Relaxed point defects in BaYCuTe2Se (Cmcm)

Each is one defect in a periodic cell, named by the atoms that it adds and removes. Nearby atoms may have rearranged, and its site needn't be the most stable one. Unless it was free, the lattice is the bulk crystal's, which may come from another functional.

One Te vacancy (Ba10Cu10Se10Te19Y10), relaxed in r2SCAN+rVV10:
59
Lattice="0 0 10.8489 -10.8177 -7.3315 0 0 -14.6631 21.6978" pbc="T T T"
Ba -4.328 -3.954 2.709
Te -2.156 -2.053 4.758
Y -6.486 -7.333 5.424
Te -4.322 -5.275 6.104
Ba -8.657 -10.693 8.137
Se -6.498 -8.205 8.15
Cu -8.662 -6.858 8.14
Ba -2.16 -3.362 8.137
Se 0 -0.868 8.14
Cu -4.298 -6.906 8.151
Te -4.284 -5.286 10.203
Te 0 -5.231 10.176
Y -6.488 -7.304 10.86
Y -2.089 -7.33 10.902
Te -8.655 -9.37 11.516
Te -4.308 -9.367 11.51
Te -2.163 -2.039 11.516
Cu 0 -8.209 12.872
Se -8.604 -13.779 13.58
Ba -6.489 -11.285 13.558
Cu -8.667 -7.738 13.564
Cu -4.362 -7.74 13.576
Se -6.514 -6.403 13.568
Se -2.214 -6.448 13.58
Ba 0 -4.011 13.57
Te 0 -9.32 15.437
Te -8.661 -9.385 15.607
Te -4.335 -9.396 15.621
Y -8.646 -14.665 16.278
Y -2.171 -7.333 16.278
Te -2.18 -12.593 16.909
Te -6.496 -12.606 16.953
Te 0 -5.291 16.955
Ba 0 -10.752 18.857
Se -8.687 -15.605 19.024
Se -4.32 -15.537 18.999
Cu -6.519 -14.237 19
Cu -2.156 -14.189 18.989
Ba -4.347 -10.708 19.003
Se -2.131 -8.274 19.024
Cu 0 -6.929 19.024
Te -8.676 -19.877 21.044
Te -2.142 -12.545 21.044
Te -6.534 -12.617 21.051
Y -4.329 -14.636 21.709
Y 0 -14.647 21.708
Y -8.729 -14.661 21.751
Te -6.51 -16.699 22.359
Ba -8.665 -18.562 24.382
Cu -6.455 -15.071 24.425
Cu -2.151 -15.07 24.413
Se -4.303 -13.734 24.416
Se 0 -13.722 24.41
Ba -2.153 -11.231 24.382
Te -6.483 -16.728 26.469
Y -4.331 -14.664 27.121
Y 0 -14.653 27.115
Te -8.638 -19.925 27.757
Ba -6.471 -18.039 29.852
